Relaxed crystal structures

Na6SrSnO6 (R3), relaxed in r2SCAN+rVV10:
{"group": "R3", "cell": {"a": 6.431, "c": 16.012}, "sites": [["Sn", "3a", 0, 0, 0], ["Sr", "3a", 0, 0, 0.335], ["Na", "9b", 0.6676, 0.0708, 0.1114], ["Na", "9b", 0.4031, 1.0346, 0.8887], ["O", "9b", 0.0445, 0.3016, 0.0765], ["O", "9b", 1.0168, 0.7355, 0.9251]]}

Na2In2SnO6 (C2/m), relaxed in r2SCAN+rVV10:
{"group": "C2/m", "cell": {"a": 5.576, "b": 9.562, "c": 5.772, "beta": 108.91}, "sites": [["In", "4g", 0, 0.1643, 0], ["Sn", "2b", 0, 0.5, 0], ["Na", "4h", 0, 0.6703, 0.5], ["O", "4i", 0.2548, 0, 0.202], ["O", "8j", 0.2243, 0.3365, 0.204]]}

Na3SnSbO6 (P1), relaxed in r2SCAN:
{"group": "P1", "cell": {"a": 5.444, "b": 5.462, "c": 5.974, "alpha": 75.77, "beta": 109, "gamma": 120.59}, "sites": [["Sn", "1a", 0.166, 0.332, 0.995], ["Sb", "1a", 0.8454, 0.6606, 0.0242], ["Na", "1a", 0.4933, -0.0096, 0.9803], ["O", "1a", 0.9294, -0.0314, 0.2064], ["O", "1a", 0.062, 0.0087, 0.8073], ["O", "1a", 0.2012, 0.6112, 0.2065], ["O", "1a", 0.5655, 0.341, 0.209], ["O", "1a", 0.8092, 0.3984, 0.816], ["O", "1a", 0.4671, 0.6463, 0.8059], ["Na", "1a", 0.6614, -0.0379, 0.4742], ["Na", "1a", 0.3609, 0.3175, 0.5291]]}

Na2SnTeO6 (R3), relaxed in r2SCAN+rVV10:
{"group": "R3", "cell": {"a": 5.328, "c": 15.624}, "sites": [["Sn", "3a", 0, 0, 0.338], ["Te", "3a", 0, 0, 0.6572], ["Na", "3a", 0, 0, 0.1374], ["Na", "3a", 0, 0, 0.8582], ["O", "9b", 0.3899, 0.03, 0.0668], ["O", "9b", 0.6171, 0.0069, 0.9243]]}

Na2SnTeO6 (P6322), relaxed in r2SCAN+rVV10:
{"group": "P6_322", "cell": {"a": 5.309, "c": 10.8}, "sites": [["Te", "2b", 0, 0, 0.25], ["Sn", "2d", "2/3", "1/3", 0.25], ["Na", "4f", "1/3", "2/3", 0.4538], ["O", "12i", 0.7216, 0.6828, 0.3536]]}

Na2SnTeO6 (P6322), relaxed in r2SCAN:
{"group": "P6_322", "cell": {"a": 5.343, "c": 10.814}, "sites": [["Na", "4f", "1/3", "2/3", 0.5449], ["Sn", "2b", 0, 0, 0.25], ["Te", "2c", "1/3", "2/3", 0.25], ["O", "12i", 0.0592, 0.3539, 0.3537]]}
